Relaxed structures: Fm-3m Ar(110) on R3c BaB2O4(11-20)

10 cells of Ar(110) on 2 of BaB2O4(11-20), with [1-1-2] along [0001]; the film is strained by −1.8% and −3.1% in the plane and +3.5% along its normal. The learned potential PET-MAD placed the film on the substrate, for up to three pairs of terminations. DFT then relaxed up to 6 Å on each side of the interface, with the rest of the substrate held and the rest of the film rigid, and the same atoms of each slab alone.

The interface (Ar100B72Ba36O144), relaxed in r2SCAN+rVV10:
352
Lattice="6.1898 10.797 0 -10.4925 10.797 0 0 0 51.84" pbc="T T F"
O -2.763 8.431 6.71
O -4.915 19.228 6.71
Ba -0.636 7.103 7.143
O -8.96 10.647 7.099
O -0.618 10.647 7.099
Ba -2.788 17.9 7.143
Ba -1.835 3.115 7.442
O -2.817 5.43 7.412
Ba -3.987 13.912 7.442
O -4.969 16.227 7.412
Ba -6.486 10.385 7.751
Ba 1.855 10.385 7.751
O -6.41 13.039 7.776
O 1.931 13.039 7.776
B -2.946 8.79 7.933
B -5.097 19.587 7.933
O -4.934 6.454 8.021
O 3.407 6.454 8.021
O -8.438 14.35 7.959
O -0.097 14.35 7.959
B -9.361 11.145 8.23
B -1.02 11.145 8.23
O 0.046 4.83 8.258
B -3.698 5.866 8.297
O -2.105 15.627 8.258
B -5.85 16.663 8.297
O 0.004 1.175 8.463
O -4.024 9.533 8.458
O 4.317 9.533 8.458
O -2.148 11.972 8.463
B -7.313 13.713 8.476
B 1.028 13.714 8.476
B 1.162 4.283 8.735
O -6.798 7.83 8.666
O 1.543 7.83 8.666
B -0.99 15.08 8.735
B -5.698 7.137 8.959
B 2.643 7.137 8.959
O -2.012 8.364 8.95
O -4.163 19.161 8.95
O -8.561 10.883 9.399
O -0.22 10.883 9.399
B -0.314 1.725 9.718
O -3.386 5.728 9.682
B -2.465 12.522 9.718
O -5.538 16.525 9.682
B -4.205 9.82 9.819
B 4.137 9.82 9.819
O -1.377 2.502 9.884
O -3.528 13.299 9.884
O -7.165 13.799 9.88
O 1.176 13.799 9.88
O 1.417 4.383 10.127
O -0.735 15.18 10.127
O -5.335 10.383 10.223
O 3.006 10.383 10.223
O -5.234 7.092 10.309
O 3.107 7.092 10.309
B -2.088 8.663 10.303
B -4.239 19.46 10.303
B -4.087 6.38 10.716
O -3.167 9.483 10.695
O 5.174 9.483 10.695
B -8.776 11.442 10.654
B -0.435 11.442 10.654
B -6.239 17.177 10.716
O 0.563 1.45 10.764
O -1.588 12.247 10.764
B -8.042 14.468 10.754
B 0.299 14.468 10.754
Ba -1.052 5.355 11.101
Ba -3.204 16.152 11.101
O -1.251 8.177 11.202
O -3.402 18.974 11.202
Ba -7.062 8.723 11.599
Ba 1.279 8.723 11.599
O -7.999 11.244 11.697
O 0.342 11.244 11.697
Ba -5.52 12.621 11.654
Ba 2.821 12.621 11.654
O -3.634 6.327 11.958
O -5.785 17.124 11.958
O -7.867 14.381 12.065
O 0.474 14.381 12.065
O -1.545 3.584 12.927
O -3.696 14.381 12.927
O 0.537 6.327 13.034
O -1.615 17.124 13.034
Ba 0.788 1.935 13.346
Ba -1.364 12.732 13.346
Ba -2.918 8.841 13.396
Ba -5.069 19.638 13.396
O -3.979 11.307 13.521
O 4.362 11.307 13.521
O -5.405 8.188 13.849
O 2.936 8.188 13.849
Ba 3.068 5.41 13.88
Ba 0.917 16.207 13.88
B -1.726 3.793 14.217
B -3.877 14.59 14.217
B 0.094 6.498 14.265
O -7.361 9.452 14.274
O 0.98 9.452 14.274
O -5.965 12.332 14.33
O 2.376 12.332 14.33
B -2.057 17.295 14.265
B -4.736 11.658 14.542
B 3.605 11.658 14.542
O -1.105 7.154 14.587
O -3.256 17.951 14.587
B -6.216 8.758 14.72
B 2.125 8.758 14.72
O -9.466 10.516 14.707
O -1.125 10.516 14.707
O -2.831 4.464 14.751
O -4.982 15.261 14.751
B -8.339 9.975 15.127
B 0.003 9.975 15.127
O -7.879 13.543 15.143
O 0.463 13.543 15.143
O -0.794 3.296 15.153
O -2.945 14.093 15.153
O 0.848 6.035 15.373
B -6.787 12.833 15.352
B 1.555 12.833 15.352
O -1.303 16.832 15.373
B -1.54 7.435 15.907
O -4.398 11.433 15.886
O 3.943 11.433 15.886
B -3.692 18.232 15.907
B -3.092 4.576 16.132
O -2.632 8.144 16.116
O -6.04 8.695 16.106
O 2.301 8.695 16.106
B -5.244 15.373 16.132
O -4.784 18.941 16.116
B -0.97 3.36 16.539
O -8.077 9.862 16.508
O 0.264 9.862 16.508
B -3.121 14.156 16.539
O -4.22 5.117 16.552
O -6.371 15.914 16.552
B 0.51 6.259 16.717
O -6.351 12.553 16.672
O 1.99 12.553 16.672
B -1.641 17.056 16.717
O -0.719 6.933 16.929
O -2.871 17.73 16.929
O -2.115 4.053 16.985
B -6.972 9.191 17.042
B 1.369 9.191 17.042
B -5.152 11.896 16.994
B 3.189 11.896 16.994
O -4.266 14.85 16.985
O -0.159 2.789 17.41
Ba -2.178 10.808 17.379
Ba 6.163 10.808 17.379
O -2.31 13.586 17.41
O 1.267 5.908 17.738
O -0.884 16.705 17.738
Ba -4.459 7.334 17.913
Ba 3.882 7.334 17.913
Ba -8.164 14.24 17.863
Ba 0.177 14.24 17.863
O -4.71 11.726 18.225
O 3.632 11.726 18.225
O -6.791 8.982 18.332
O 1.55 8.982 18.332
O -2.621 8.982 19.194
O -4.772 19.779 19.194
O -8.88 11.726 19.301
O -0.539 11.726 19.301
O -2.659 5.86 19.543
Ba -0.239 7.247 19.602
Ba -3.994 14.114 19.63
O -5.028 16.619 19.602
Ba -2.45 18.019 19.615
Ba -1.808 3.333 19.704
O -6.459 13.476 20.058
O 1.803 13.651 20.129
Ba -6.291 10.76 20.16
Ba 2.037 10.775 20.173
O -4.614 6.748 20.541
O 3.582 6.945 20.514
B -2.792 9.062 20.505
B -9.335 11.759 20.542
B -1.007 11.787 20.539
B -4.961 19.878 20.507
O 2.206 4.078 20.588
B -3.42 6.009 20.608
O -0.184 14.898 20.565
B -5.804 16.868 20.636
O -2.198 12.445 20.916
O 0.056 1.73 20.959
B -7.263 13.987 20.973
B 0.916 14.12 20.992
O -2.374 15.767 20.999
O 0.051 5.011 21.052
O -3.861 9.72 21.131
O 4.54 9.859 21.127
O 1.693 8.108 21.379
O -1.884 8.438 21.376
B -1.233 15.241 21.427
O -4.135 19.154 21.385
B 1.169 4.421 21.455
O -6.622 7.603 21.47
B -5.501 6.903 21.608
B 2.714 7.274 21.552
O -8.673 11.037 21.556
O -0.281 11.208 21.597
O -3.132 5.43 21.844
O -5.634 16.31 21.898
B -0.402 1.781 22.309
B -2.671 12.506 22.261
O -7.209 13.63 22.315
O 0.964 13.861 22.354
B -4.123 9.578 22.514
B 4.271 9.788 22.524
O -3.807 13.155 22.536
O -1.478 2.511 22.604
O 1.345 4.108 22.812
O -5.128 6.321 22.838
O 2.986 6.715 22.811
B -2.039 8.318 22.772
O -1.073 14.996 22.794
B -4.277 19.107 22.79
B -8.953 11.199 22.943
B -3.964 5.533 23.008
O -5.264 10.076 22.991
O 3.182 10.392 22.997
B -0.611 11.366 22.972
B -6.403 16.657 23.067
O 0.355 1.077 23.238
O -1.876 11.9 23.226
O -3.209 8.877 23.293
O 5.128 9.011 23.305
B -8.107 14.111 23.337
B 0.018 14.302 23.359
Ba -1.035 5.042 23.536
O -1.111 7.682 23.479
Ba -3.567 15.751 23.488
O -3.399 18.399 23.498
Ba -7.139 8.372 23.839
O -8.086 10.72 23.825
Ba 1.275 8.712 23.861
O 0.274 11.001 23.885
O -3.544 4.928 24.094
Ba 2.45 12.757 24.141
Ba -5.887 12.309 24.165
O -6.009 16.196 24.215
O -7.936 13.758 24.568
O 0.206 14.014 24.601
Ar 1.621 5.851 25.876
Ar -0.755 0.84 26.205
Ar -5.607 6.18 26.356
Ar -2.439 12.348 26.35
Ar -4.974 9.699 26.515
Ar -1.404 8.73 26.555
Ar -5.01 18.858 26.853
Ar -2.973 15.846 27.041
Ar -7.405 12.209 27.385
Ar 2.962 13.96 27.552
Ar 0.484 11.192 28.35
Ar 0.412 3.568 28.468
Ar -6.403 15.752 28.503
Ar 2.35 8.084 28.779
Ar -1.697 18.8 28.765
Ar -0.227 14.631 29.04
Ar -1.786 6.279 29.236
Ar -4.481 12.862 29.34
Ar -3.159 9.576 29.526
Ar -9.777 10.962 29.598
Ar 3.517 11.042 30.425
Ar -5.082 6.76 30.811
Ar -4.903 18.739 30.908
Ar -3.074 15.684 31.04
Ar -7.662 13.425 31.146
Ar -3.298 3.659 31.229
Ar -6.293 10.166 31.198
Ar 1.284 5.778 31.255
Ar -0.133 9.041 31.257
Ar -1.624 12.295 31.315
Ar -0.281 3.13 33.07
Ar -1.76 6.369 33.07
Ar 2.814 8.528 33.07
Ar -3.24 9.608 33.07
Ar -9.294 10.688 33.07
Ar 1.334 11.767 33.07
Ar -4.719 12.847 33.07
Ar -0.145 15.006 33.07
Ar -6.199 16.086 33.07
Ar -1.624 18.245 33.07
Ar -3.308 3.67 34.963
Ar 1.267 5.829 34.963
Ar -4.787 6.909 34.963
Ar -0.213 9.068 34.963
Ar -6.267 10.148 34.963
Ar 4.361 11.227 34.963
Ar -1.693 12.307 34.963
Ar -7.746 13.387 34.963
Ar -3.172 15.546 34.963
Ar -4.652 18.785 34.963
Ar -0.281 3.13 36.857
Ar -1.76 6.369 36.857
Ar 2.814 8.528 36.857
Ar -3.24 9.608 36.857
Ar -9.294 10.688 36.857
Ar 1.334 11.767 36.857
Ar -4.719 12.847 36.857
Ar -0.145 15.006 36.857
Ar -6.199 16.086 36.857
Ar -1.624 18.245 36.857
Ar -3.308 3.67 38.751
Ar 1.267 5.829 38.751
Ar -4.787 6.909 38.751
Ar -0.213 9.068 38.751
Ar -6.267 10.148 38.751
Ar 4.361 11.227 38.751
Ar -1.693 12.307 38.751
Ar -7.746 13.387 38.751
Ar -3.172 15.546 38.751
Ar -4.652 18.785 38.751
Ar -0.274 3.119 40.81
Ar -1.753 6.358 40.81
Ar 2.821 8.517 40.81
Ar -3.233 9.597 40.81
Ar -9.287 10.676 40.81
Ar 1.342 11.756 40.81
Ar -4.712 12.836 40.81
Ar -0.138 14.995 40.81
Ar -6.192 16.075 40.81
Ar -1.617 18.234 40.81
Ar -3.329 3.642 42.786
Ar 1.245 5.801 42.786
Ar -4.809 6.881 42.786
Ar -0.235 9.04 42.786
Ar -6.289 10.12 42.786
Ar 4.34 11.2 42.786
Ar -1.714 12.279 42.786
Ar -7.768 13.359 42.786
Ar -3.194 15.518 42.786
Ar -4.673 18.757 42.786
Ar -0.3 3.104 44.801
Ar -1.779 6.343 44.801
Ar 2.795 8.502 44.801
Ar -3.259 9.582 44.801
Ar -9.313 10.662 44.801
Ar 1.316 11.741 44.801
Ar -4.738 12.821 44.801
Ar -0.164 14.98 44.801
Ar -6.218 16.06 44.801
Ar -1.643 18.22 44.801

The strained slab of Fm-3m Ar(110) alone (Ar100), relaxed in r2SCAN+rVV10:
100
Lattice="6.1898 10.797 0 -10.4925 10.797 0 0 0 33.6" pbc="T T F"
Ar 1.681 6.149 7.287
Ar -0.24 0.843 7.385
Ar -4.701 9.504 7.593
Ar -1.082 8.452 7.864
Ar -7.098 12.235 8.117
Ar -4.504 18.882 8.134
Ar -4.893 5.902 8.165
Ar -2.347 15.756 8.178
Ar -2.052 12.062 8.324
Ar -2.658 3.135 8.786
Ar 1.456 10.929 8.923
Ar -5.896 15.635 9.107
Ar -7.413 8.093 9.647
Ar 0.822 3.617 9.763
Ar 3.028 7.89 10.195
Ar 0.226 14.055 10.357
Ar -1.734 6.176 10.59
Ar -9.368 10.872 10.754
Ar -4.661 12.779 10.806
Ar -3.11 9.486 10.863
Ar 3.868 11.078 11.763
Ar -2.691 15.782 11.823
Ar -5.156 6.533 11.948
Ar 0.281 9.374 12.031
Ar -4.603 18.756 12.466
Ar -3.191 3.591 12.637
Ar 1.262 5.901 12.617
Ar -6.257 10.034 12.582
Ar -7.656 13.486 12.638
Ar -1.673 12.324 12.731
Ar -0.222 3.15 14.582
Ar -1.701 6.389 14.582
Ar 2.873 8.548 14.582
Ar -3.181 9.628 14.582
Ar -9.235 10.707 14.582
Ar 1.394 11.787 14.582
Ar -4.66 12.867 14.582
Ar -0.086 15.026 14.582
Ar -6.14 16.106 14.582
Ar -1.565 18.265 14.582
Ar -3.249 3.689 16.475
Ar 1.326 5.849 16.475
Ar -4.728 6.929 16.475
Ar -0.154 9.088 16.475
Ar -6.208 10.168 16.475
Ar 4.421 11.247 16.475
Ar -1.633 12.327 16.475
Ar -7.687 13.407 16.475
Ar -3.113 15.566 16.475
Ar -4.592 18.805 16.475
Ar -0.222 3.15 18.369
Ar -1.701 6.389 18.369
Ar 2.873 8.548 18.369
Ar -3.181 9.628 18.369
Ar -9.235 10.707 18.369
Ar 1.394 11.787 18.369
Ar -4.66 12.867 18.369
Ar -0.086 15.026 18.369
Ar -6.14 16.106 18.369
Ar -1.565 18.265 18.369
Ar -3.249 3.689 20.263
Ar 1.326 5.849 20.263
Ar -4.728 6.929 20.263
Ar -0.154 9.088 20.263
Ar -6.208 10.168 20.263
Ar 4.421 11.247 20.263
Ar -1.633 12.327 20.263
Ar -7.687 13.407 20.263
Ar -3.113 15.566 20.263
Ar -4.592 18.805 20.263
Ar -0.214 3.138 22.322
Ar -1.694 6.377 22.322
Ar 2.88 8.537 22.322
Ar -3.174 9.617 22.322
Ar -9.227 10.696 22.322
Ar 1.401 11.776 22.322
Ar -4.653 12.856 22.322
Ar -0.079 15.015 22.322
Ar -6.133 16.095 22.322
Ar -1.558 18.254 22.322
Ar -3.27 3.661 24.298
Ar 1.304 5.821 24.298
Ar -4.75 6.9 24.298
Ar -0.175 9.06 24.298
Ar -6.229 10.14 24.298
Ar 4.399 11.219 24.298
Ar -1.655 12.299 24.298
Ar -7.709 13.379 24.298
Ar -3.134 15.538 24.298
Ar -4.614 18.777 24.298
Ar -0.241 3.124 26.314
Ar -1.72 6.363 26.314
Ar 2.854 8.522 26.314
Ar -3.2 9.602 26.314
Ar -9.253 10.681 26.314
Ar 1.375 11.761 26.314
Ar -4.679 12.841 26.314
Ar -0.105 15 26.314
Ar -6.159 16.08 26.314
Ar -1.584 18.239 26.314
